Relaxed structures from a DFT study of In on Rh's site at the intrinsic stacking fault on (111) in Rh (Fm-3m)

They can include metastable forms and reference structures, such as a clean host or a free molecule. Learned potentials proposed many of the starting structures, and made any amorphous part.

A guest at one site (InRh131), relaxed in r2SCAN:
132
Lattice="8.0634 -4.6554 0 0 9.3109 0 0 0 24.1441" pbc="T T T"
Rh 5.375 -3.103 2.186
Rh 1.344 -0.776 2.188
Rh 4.033 -0.777 2.189
Rh 6.718 -0.776 2.186
Rh 0 1.552 2.188
Rh 2.688 1.552 2.188
Rh 5.377 1.553 2.186
Rh 1.344 3.881 2.189
Rh 4.033 3.88 2.186
Rh 6.718 3.879 2.189
Rh 0 6.206 2.186
Rh 2.687 6.206 2.186
Rh 2.689 -1.551 4.375
Rh 5.377 -1.553 4.382
Rh 1.344 0.776 4.384
Rh 4.031 0.775 4.375
Rh 6.72 0.776 4.378
Rh 0.001 3.104 4.375
Rh 2.687 3.104 4.375
Rh 5.374 3.103 4.382
Rh 8.063 3.105 4.375
Rh 1.344 5.433 4.382
Rh 4.032 5.431 4.378
Rh 6.72 5.43 4.375
Rh 6.707 -2.32 6.558
Rh 2.689 -0.001 6.574
Rh 5.373 0.003 6.575
Rh 8.062 -0.004 6.575
Rh 1.344 2.329 6.574
Rh 4.044 2.335 6.558
Rh 6.724 2.328 6.575
Rh 2.689 4.652 6.575
Rh 5.378 4.659 6.575
Rh 8.063 4.655 6.574
Rh 1.344 6.969 6.558
Rh 4.028 6.984 6.575
Rh 8.043 -3.092 8.736
Rh 2.709 1.564 8.736
Rh 1.344 8.511 8.736
Rh 5.374 -3.101 8.766
Rh 4.025 -0.772 8.771
Rh 6.716 -0.776 8.766
Rh 5.377 1.555 8.766
Rh 1.344 3.872 8.771
Rh 4.035 3.88 8.766
Rh 6.726 3.883 8.771
Rh 0.001 6.204 8.766
Rh 2.686 6.204 8.766
Rh 5.38 -1.554 10.967
Rh 8.047 -1.51 10.965
In 1.344 0.776 10.981
Rh 4.076 0.769 10.965
Rh 6.72 0.776 10.964
Rh 2.704 3.146 10.965
Rh 5.371 3.101 10.967
Rh 8.035 3.069 10.965
Rh 1.344 5.436 10.967
Rh 4.032 5.431 10.964
Rh 6.675 5.424 10.965
Rh 2.716 7.724 10.965
Rh 8.032 -3.085 13.212
Rh 4.029 -0.774 13.183
Rh 6.719 -0.773 13.185
Rh 2.719 1.57 13.212
Rh 5.378 1.551 13.185
Rh 8.061 1.55 13.185
Rh 1.344 3.876 13.183
Rh 4.032 3.882 13.185
Rh 6.722 3.881 13.183
Rh 2.69 6.206 13.185
Rh 5.373 6.206 13.185
Rh 1.344 8.499 13.212
Rh 2.692 -1.553 15.382
Rh 5.376 -1.552 15.374
Rh 1.344 0.776 15.365
Rh 4.035 0.773 15.382
Rh 6.72 0.776 15.377
Rh 0.001 3.108 15.382
Rh 2.686 3.108 15.382
Rh 5.376 3.104 15.374
Rh 8.059 3.103 15.382
Rh 1.344 5.431 15.374
Rh 4.032 5.431 15.377
Rh 6.717 5.428 15.382
Rh 4.032 -2.327 17.565
Rh 6.718 -2.327 17.567
Rh 0.002 0.001 17.564
Rh 2.686 0.001 17.564
Rh 5.375 -0.001 17.565
Rh 1.344 2.326 17.564
Rh 4.034 2.329 17.567
Rh 6.719 2.328 17.565
Rh 0.001 4.656 17.565
Rh 2.687 4.656 17.565
Rh 5.376 4.655 17.565
Rh 1.344 6.981 17.567
Rh 5.376 -3.104 19.759
Rh 1.344 -0.775 19.76
Rh 4.032 -0.776 19.759
Rh 6.72 -0.776 19.759
Rh 0 1.552 19.76
Rh 2.687 1.552 19.76
Rh 5.376 1.551 19.759
Rh 1.344 3.88 19.759
Rh 4.031 3.88 19.759
Rh 6.719 3.879 19.759
Rh 0 6.207 19.759
Rh 2.688 6.207 19.759
Rh 6.72 0.776 21.95
Rh 4.032 5.431 21.95
Rh 6.719 -3.88 21.95
Rh 2.688 -1.552 21.95
Rh 5.375 -1.551 21.95
Rh 1.344 0.776 21.95
Rh 4.032 0.776 21.95
Rh 0 3.104 21.95
Rh 2.688 3.104 21.95
Rh 5.376 3.104 21.95
Rh 1.344 5.43 21.95
Rh 0 7.759 21.95
Rh 4.032 -2.327 24.141
Rh 6.719 -2.328 24.141
Rh 0.001 0 24.14
Rh 2.687 0 24.14
Rh 5.375 0 24.141
Rh 1.344 2.327 24.14
Rh 4.032 2.328 24.141
Rh 6.719 2.328 24.141
Rh 0.001 4.655 24.141
Rh 2.687 4.655 24.141
Rh 5.376 4.655 24.141
Rh 1.344 6.983 24.141

A guest at one site (InRh131), relaxed in r2SCAN:
132
Lattice="8.0634 -4.6554 0 0 9.3109 0 0 0 24.1441" pbc="T T T"
Rh 5.376 -3.104 2.186
Rh 8.063 -3.105 2.181
Rh 4.033 -0.776 2.181
Rh 6.721 -0.777 2.189
Rh 2.688 1.552 2.185
Rh 5.376 1.551 2.181
Rh 1.344 3.881 2.181
Rh 4.031 3.881 2.181
Rh 6.718 3.878 2.189
Rh 0 6.207 2.186
Rh 2.688 6.209 2.189
Rh 1.343 8.535 2.181
Rh 6.722 -3.876 4.38
Rh 5.371 -1.551 4.38
Rh 8.053 -1.546 4.361
Rh 1.344 0.776 4.372
Rh 4.032 0.776 4.372
Rh 6.717 0.779 4.38
Rh 2.688 3.104 4.372
Rh 5.386 3.11 4.361
Rh 1.343 5.427 4.38
Rh 4.033 5.427 4.38
Rh 2.688 7.747 4.361
Rh 0.004 7.76 4.38
Rh 2.688 -0.03 6.535
Rh 1.318 2.343 6.535
Rh 4.058 2.343 6.535
Rh 6.715 -2.324 6.576
Rh 0.007 0.004 6.584
Rh 5.368 0.004 6.584
Rh 8.058 0.002 6.576
Rh 6.724 2.332 6.576
Rh 2.688 4.647 6.584
Rh 5.381 4.657 6.576
Rh 1.345 6.977 6.576
Rh 4.03 6.977 6.576
Rh 5.376 -3.104 8.773
Rh 8.025 -3.103 8.777
Rh 4.05 -0.81 8.777
Rh 6.72 -0.776 8.777
In 2.688 1.552 8.774
Rh 5.414 1.553 8.777
Rh 1.324 3.913 8.777
Rh 4.052 3.913 8.777
Rh 6.719 3.879 8.777
Rh 0 6.207 8.773
Rh 2.688 6.208 8.777
Rh 1.325 8.501 8.777
Rh 5.377 -1.554 10.973
Rh 2.688 -1.548 10.97
Rh 1.319 0.761 11.012
Rh 4.057 0.761 11.012
Rh 6.722 0.776 10.973
Rh 0.004 3.102 10.97
Rh 2.688 3.133 11.012
Rh 5.372 3.102 10.97
Rh 8.062 3.102 10.973
Rh 1.343 5.433 10.973
Rh 4.033 5.433 10.973
Rh 6.717 5.431 10.973
Rh 5.376 -3.104 13.185
Rh 8.058 -3.1 13.192
Rh 4.032 -0.782 13.192
Rh 6.718 -0.775 13.183
Rh 2.688 1.552 13.18
Rh 5.381 1.555 13.192
Rh 1.338 3.883 13.192
Rh 4.037 3.883 13.192
Rh 6.721 3.88 13.183
Rh 0 6.207 13.185
Rh 2.688 6.206 13.183
Rh 1.344 8.529 13.192
Rh 6.719 -3.879 15.372
Rh 2.688 -1.553 15.377
Rh 5.376 -1.552 15.372
Rh 1.344 0.776 15.374
Rh 4.031 0.776 15.374
Rh 6.72 0.776 15.372
Rh -0.001 3.104 15.377
Rh 2.688 3.103 15.374
Rh 5.376 3.104 15.377
Rh 1.343 5.432 15.372
Rh 4.032 5.432 15.372
Rh 0 7.758 15.372
Rh 4.032 -2.327 17.562
Rh 6.72 -2.328 17.562
Rh 0 0 17.561
Rh 2.688 0 17.562
Rh 5.376 0 17.561
Rh 1.344 2.328 17.562
Rh 4.031 2.328 17.562
Rh 6.719 2.327 17.562
Rh 0.001 4.655 17.562
Rh 2.688 4.655 17.561
Rh 5.375 4.655 17.562
Rh 1.344 6.984 17.562
Rh 5.376 -3.104 19.756
Rh 1.344 -0.776 19.755
Rh 4.032 -0.776 19.755
Rh 6.719 -0.776 19.757
Rh 0 1.552 19.755
Rh 2.688 1.552 19.756
Rh 5.376 1.552 19.755
Rh 1.343 3.88 19.755
Rh 4.032 3.88 19.755
Rh 6.72 3.88 19.757
Rh 0 6.207 19.756
Rh 2.688 6.207 19.757
Rh 6.72 -3.879 21.948
Rh 2.688 -1.552 21.947
Rh 5.375 -1.551 21.948
Rh 1.344 0.776 21.945
Rh 4.031 0.776 21.945
Rh 6.719 0.776 21.948
Rh 0 3.104 21.947
Rh 2.688 3.103 21.945
Rh 5.376 3.104 21.947
Rh 1.344 5.431 21.948
Rh 4.032 5.431 21.948
Rh 0 7.759 21.948
Rh 4.031 -2.328 24.137
Rh 6.719 -2.327 24.137
Rh -0.001 0 24.139
Rh 2.688 0 24.137
Rh 5.376 0 24.139
Rh 1.344 2.328 24.137
Rh 4.031 2.328 24.137
Rh 6.72 2.328 24.137
Rh -0.001 4.655 24.137
Rh 2.688 4.656 24.139
Rh 5.376 4.655 24.137
Rh 1.344 6.982 24.137

A guest at one site (InRh131), relaxed in r2SCAN:
132
Lattice="8.0634 -4.6554 0 0 9.3109 0 0 0 24.1441" pbc="T T T"
Rh 5.365 -3.098 2.168
Rh 1.345 -0.776 2.179
Rh 4.029 -0.772 2.186
Rh 6.717 -0.78 2.186
Rh 0 1.553 2.179
Rh 2.698 1.558 2.168
Rh 5.381 1.552 2.186
Rh 1.346 3.875 2.186
Rh 4.034 3.884 2.186
Rh 6.719 3.879 2.179
Rh 0 6.195 2.168
Rh 2.683 6.207 2.186
Rh 6.696 -3.866 4.339
Rh 1.367 0.789 4.339
Rh 0 7.732 4.339
Rh 5.37 -1.551 4.379
Rh 2.681 -1.548 4.386
Rh 4.035 0.78 4.379
Rh 6.721 0.771 4.379
Rh 0 3.096 4.386
Rh 2.693 3.105 4.379
Rh 5.382 3.107 4.386
Rh 1.342 5.426 4.379
Rh 4.028 5.435 4.379
Rh 4.031 -2.327 6.584
Rh 6.698 -2.291 6.584
In 0 0 6.579
Rh 2.73 0 6.584
Rh 5.376 0 6.583
Rh 4.032 2.328 6.584
Rh 6.699 2.291 6.584
Rh 1.365 2.364 6.584
Rh 0 4.655 6.584
Rh 2.688 4.655 6.583
Rh 5.334 4.656 6.584
Rh 1.365 6.947 6.584
Rh 5.381 -3.107 8.776
Rh 1.364 -0.787 8.825
Rh 4.035 -0.781 8.782
Rh 6.722 -0.77 8.782
Rh 2.682 1.548 8.776
Rh 0 1.575 8.825
Rh 5.37 1.551 8.782
Rh 1.341 3.885 8.782
Rh 4.028 3.875 8.782
Rh 6.7 3.868 8.825
Rh 0 6.214 8.776
Rh 2.694 6.207 8.782
Rh 6.717 -3.878 10.982
Rh 2.698 -1.558 10.993
Rh 5.38 -1.551 10.97
Rh 1.347 0.778 10.982
Rh 4.03 0.772 10.97
Rh 6.717 0.78 10.97
Rh 0 3.116 10.993
Rh 2.683 3.104 10.97
Rh 5.365 3.098 10.993
Rh 1.347 5.435 10.97
Rh 4.034 5.427 10.97
Rh 0 7.756 10.982
Rh 5.373 -3.102 13.185
Rh 1.345 -0.777 13.185
Rh 4.032 -0.776 13.183
Rh 6.719 -0.776 13.183
Rh 0 1.553 13.185
Rh 2.691 1.554 13.185
Rh 5.376 1.552 13.183
Rh 1.344 3.88 13.183
Rh 4.032 3.88 13.183
Rh 6.718 3.879 13.185
Rh 0 6.204 13.185
Rh 2.688 6.207 13.183
Rh 6.719 -3.879 15.369
Rh 2.689 -1.553 15.371
Rh 5.377 -1.552 15.369
Rh 1.344 0.776 15.369
Rh 4.031 0.775 15.369
Rh 6.719 0.777 15.369
Rh 0 3.105 15.371
Rh 2.687 3.104 15.369
Rh 5.374 3.103 15.371
Rh 1.345 5.432 15.369
Rh 4.032 5.43 15.369
Rh 0 7.759 15.369
Rh 4.031 -2.327 17.56
Rh 6.719 -2.328 17.558
Rh 0 0 17.557
Rh 2.688 0 17.558
Rh 5.376 0 17.558
Rh 1.344 2.327 17.558
Rh 4.032 2.328 17.56
Rh 6.72 2.328 17.558
Rh 0 4.655 17.56
Rh 2.688 4.655 17.558
Rh 5.376 4.656 17.558
Rh 1.343 6.983 17.558
Rh 5.376 -3.104 19.753
Rh 1.344 -0.776 19.75
Rh 4.032 -0.776 19.753
Rh 6.72 -0.776 19.753
Rh 0 1.551 19.75
Rh 2.688 1.552 19.753
Rh 5.376 1.552 19.753
Rh 1.344 3.879 19.753
Rh 4.032 3.88 19.753
Rh 6.72 3.88 19.75
Rh 0 6.207 19.753
Rh 2.688 6.207 19.753
Rh 6.72 -3.88 21.943
Rh 2.688 -1.552 21.945
Rh 5.374 -1.551 21.943
Rh 1.344 0.776 21.943
Rh 4.033 0.777 21.943
Rh 6.72 0.775 21.943
Rh 0 3.104 21.945
Rh 2.689 3.104 21.943
Rh 5.376 3.104 21.945
Rh 1.344 5.43 21.943
Rh 4.031 5.432 21.943
Rh 0 7.759 21.943
Rh 4.033 -2.329 24.139
Rh 6.72 -2.327 24.131
Rh 0 0 24.137
Rh 2.688 -0.001 24.131
Rh 5.376 0 24.135
Rh 1.343 2.328 24.131
Rh 4.03 2.327 24.139
Rh 6.719 2.328 24.131
Rh 0 4.657 24.139
Rh 2.688 4.655 24.135
Rh 5.375 4.655 24.131
Rh 1.345 6.983 24.131

A guest at one site (InRh131), relaxed in r2SCAN:
132
Lattice="8.0634 -4.6554 0 0 9.3109 0 0 0 24.1441" pbc="T T T"
Rh 5.376 -3.104 2.192
Rh 8.022 -3.104 2.192
Rh 4.052 -0.812 2.192
Rh 6.72 -0.776 2.192
In 2.688 1.552 2.194
Rh 5.417 1.552 2.192
Rh 1.323 3.915 2.192
Rh 4.052 3.915 2.192
Rh 6.719 3.879 2.192
Rh 0 6.207 2.192
Rh 2.688 6.208 2.192
Rh 1.323 8.499 2.192
Rh 5.382 -1.553 4.394
Rh 2.688 -1.544 4.387
Rh 1.32 0.762 4.435
Rh 4.055 0.762 4.435
Rh 6.724 0.771 4.394
Rh 0.007 3.1 4.387
Rh 2.688 3.131 4.435
Rh 5.369 3.1 4.387
Rh 8.057 3.102 4.394
Rh 1.346 5.437 4.394
Rh 4.03 5.437 4.394
Rh 6.715 5.427 4.394
Rh 4.034 -2.323 6.59
Rh 6.723 -2.332 6.59
Rh 2.688 -0.001 6.598
Rh 5.386 -0.006 6.61
Rh 1.343 2.328 6.598
Rh 4.033 2.328 6.598
Rh 6.716 2.323 6.59
Rh 8.053 4.65 6.61
Rh 0.006 4.655 6.59
Rh 2.688 4.667 6.61
Rh 5.37 4.655 6.59
Rh 1.341 6.988 6.59
Rh 5.376 -3.104 8.783
Rh 1.345 -0.777 8.788
Rh 4.031 -0.777 8.788
Rh 6.719 -0.775 8.779
Rh -0.001 1.553 8.788
Rh 2.688 1.552 8.782
Rh 5.376 1.553 8.788
Rh 1.342 3.879 8.788
Rh 4.033 3.879 8.788
Rh 6.72 3.88 8.779
Rh 0 6.207 8.783
Rh 2.688 6.206 8.779
Rh 6.719 -3.88 10.971
Rh 2.688 -1.551 10.968
Rh 5.376 -1.552 10.971
Rh 1.344 0.776 10.971
Rh 4.032 0.776 10.971
Rh 6.72 0.776 10.971
Rh 0.001 3.103 10.968
Rh 2.688 3.104 10.971
Rh 5.375 3.103 10.968
Rh 1.344 5.432 10.971
Rh 4.032 5.432 10.971
Rh -0.001 7.758 10.971
Rh 5.376 -3.104 13.175
Rh 1.343 -0.776 13.177
Rh 4.032 -0.776 13.177
Rh 6.719 -0.776 13.178
Rh 0 1.551 13.177
Rh 2.688 1.552 13.174
Rh 5.376 1.551 13.177
Rh 1.344 3.88 13.177
Rh 4.031 3.88 13.177
Rh 6.72 3.88 13.178
Rh 0 6.207 13.175
Rh 2.688 6.207 13.178
Rh 6.719 -3.88 15.364
Rh 2.688 -1.552 15.363
Rh 5.376 -1.552 15.364
Rh 1.345 0.776 15.361
Rh 4.031 0.776 15.361
Rh 6.72 0.775 15.364
Rh 0 3.104 15.363
Rh 2.688 3.103 15.361
Rh 5.376 3.104 15.363
Rh 1.344 5.432 15.364
Rh 4.031 5.432 15.364
Rh 0 7.759 15.364
Rh 4.031 -2.328 17.551
Rh 6.719 -2.327 17.551
Rh 0.001 0 17.553
Rh 2.688 0 17.551
Rh 5.375 0 17.553
Rh 1.344 2.328 17.551
Rh 4.032 2.328 17.551
Rh 6.72 2.328 17.551
Rh -0.001 4.656 17.551
Rh 2.688 4.655 17.553
Rh 5.376 4.656 17.551
Rh 1.344 6.982 17.551
Rh 5.376 -3.104 19.747
Rh 1.343 -0.776 19.742
Rh 4.033 -0.776 19.742
Rh -0.001 1.551 19.742
Rh 2.688 1.552 19.748
Rh 5.376 1.551 19.742
Rh 1.344 3.88 19.742
Rh 4.031 3.88 19.742
Rh 0 6.207 19.747
Rh 6.721 -0.777 19.751
Rh 6.718 3.879 19.751
Rh 2.688 6.209 19.751
Rh 6.723 -3.875 21.942
Rh 5.37 -1.551 21.942
Rh 8.053 -1.546 21.923
Rh 1.344 0.776 21.935
Rh 4.032 0.776 21.935
Rh 6.716 0.78 21.942
Rh 2.688 3.104 21.935
Rh 5.386 3.11 21.923
Rh 1.342 5.426 21.942
Rh 4.034 5.426 21.942
Rh 2.688 7.747 21.923
Rh 0.005 7.76 21.942
Rh 6.716 -2.324 24.135
Rh 0.007 0.004 24.142
Rh 2.688 -0.026 24.096
Rh 5.369 0.004 24.142
Rh 8.058 0.001 24.135
Rh 1.321 2.341 24.096
Rh 4.054 2.341 24.096
Rh 6.723 2.332 24.135
Rh 2.688 4.647 24.142
Rh 5.381 4.657 24.135
Rh 1.346 6.978 24.135
Rh 4.03 6.978 24.135

A guest at one site (InRh131), relaxed in r2SCAN:
132
Lattice="8.0634 -4.6554 0 0 9.3109 0 0 0 24.1441" pbc="T T T"
Rh 4.032 -2.328 -0.002
Rh 6.698 -2.291 -0.002
In 0 0 -0.002
Rh 2.73 0 -0.002
Rh 5.376 0 -0.002
Rh 4.032 2.328 -0.002
Rh 6.698 2.291 -0.002
Rh 1.365 2.364 -0.002
Rh 0 4.655 -0.002
Rh 2.688 4.655 -0.002
Rh 5.333 4.655 -0.002
Rh 1.365 6.947 -0.002
Rh 5.383 -3.108 2.193
Rh 1.366 -0.789 2.24
Rh 4.035 -0.78 2.2
Rh 6.722 -0.771 2.2
Rh 2.681 1.548 2.193
Rh 0 1.577 2.24
Rh 5.37 1.551 2.2
Rh 1.342 3.884 2.2
Rh 4.029 3.875 2.2
Rh 6.698 3.867 2.24
Rh 0 6.215 2.193
Rh 2.693 6.207 2.2
Rh 6.719 -3.879 4.401
Rh 2.7 -1.559 4.412
Rh 5.381 -1.553 4.393
Rh 1.345 0.776 4.401
Rh 4.028 0.772 4.393
Rh 6.718 0.781 4.393
Rh 0 3.117 4.412
Rh 2.682 3.103 4.393
Rh 5.364 3.097 4.412
Rh 1.346 5.437 4.393
Rh 4.035 5.427 4.393
Rh 0 7.758 4.401
Rh 4.03 -2.327 6.587
Rh 6.719 -2.328 6.596
Rh 0 0 6.59
Rh 2.688 0.001 6.596
Rh 5.376 0 6.591
Rh 1.345 2.328 6.596
Rh 4.033 2.329 6.587
Rh 6.72 2.327 6.596
Rh 0 4.653 6.587
Rh 2.688 4.655 6.591
Rh 5.375 4.656 6.596
Rh 1.343 6.983 6.596
Rh 5.374 -3.103 8.779
Rh 1.343 -0.776 8.782
Rh 4.033 -0.777 8.781
Rh 6.72 -0.775 8.781
Rh 0 1.551 8.782
Rh 2.689 1.553 8.779
Rh 5.375 1.551 8.781
Rh 1.344 3.881 8.781
Rh 4.031 3.879 8.781
Rh 6.72 3.88 8.782
Rh 0 6.205 8.779
Rh 2.689 6.207 8.781
Rh 6.72 -3.88 10.968
Rh 2.688 -1.552 10.967
Rh 5.376 -1.552 10.967
Rh 1.343 0.776 10.968
Rh 4.031 0.776 10.967
Rh 6.72 0.776 10.967
Rh 0 3.103 10.967
Rh 2.688 3.103 10.967
Rh 5.376 3.104 10.967
Rh 1.344 5.432 10.967
Rh 4.032 5.431 10.967
Rh 0 7.76 10.968
Rh 5.376 -3.104 13.174
Rh 1.343 -0.776 13.173
Rh 4.031 -0.776 13.174
Rh 6.72 -0.776 13.174
Rh 0 1.551 13.173
Rh 2.688 1.552 13.174
Rh 5.376 1.552 13.174
Rh 1.344 3.879 13.174
Rh 4.032 3.879 13.174
Rh 6.72 3.88 13.173
Rh 0 6.207 13.174
Rh 2.688 6.208 13.174
Rh 6.72 -3.88 15.359
Rh 2.689 -1.553 15.361
Rh 5.375 -1.551 15.359
Rh 1.343 0.776 15.359
Rh 4.033 0.777 15.359
Rh 6.72 0.775 15.359
Rh 0 3.105 15.361
Rh 2.689 3.104 15.359
Rh 5.374 3.103 15.361
Rh 1.344 5.43 15.359
Rh 4.031 5.432 15.359
Rh 0 7.76 15.359
Rh 6.72 -2.327 17.545
Rh 2.688 -0.001 17.545
Rh 5.376 0 17.549
Rh 1.343 2.328 17.545
Rh 6.719 2.328 17.545
Rh 2.688 4.655 17.549
Rh 5.375 4.655 17.545
Rh 1.345 6.983 17.545
Rh 4.033 -2.329 17.554
Rh 0 0 17.551
Rh 4.03 2.327 17.554
Rh 0 4.657 17.554
Rh 5.364 -3.097 19.729
Rh 1.345 -0.776 19.74
Rh 4.028 -0.772 19.748
Rh 6.718 -0.781 19.748
Rh 0 1.553 19.74
Rh 2.7 1.559 19.729
Rh 5.381 1.553 19.748
Rh 1.346 3.874 19.748
Rh 4.035 3.884 19.748
Rh 6.719 3.879 19.74
Rh 0 6.193 19.729
Rh 2.682 6.208 19.748
Rh 6.698 -3.867 21.901
Rh 5.37 -1.551 21.941
Rh 2.681 -1.548 21.948
Rh 1.366 0.789 21.901
Rh 4.035 0.78 21.941
Rh 6.722 0.771 21.941
Rh 0 3.095 21.948
Rh 2.693 3.104 21.941
Rh 5.383 3.108 21.948
Rh 1.342 5.426 21.941
Rh 4.029 5.436 21.941
Rh 0 7.734 21.901
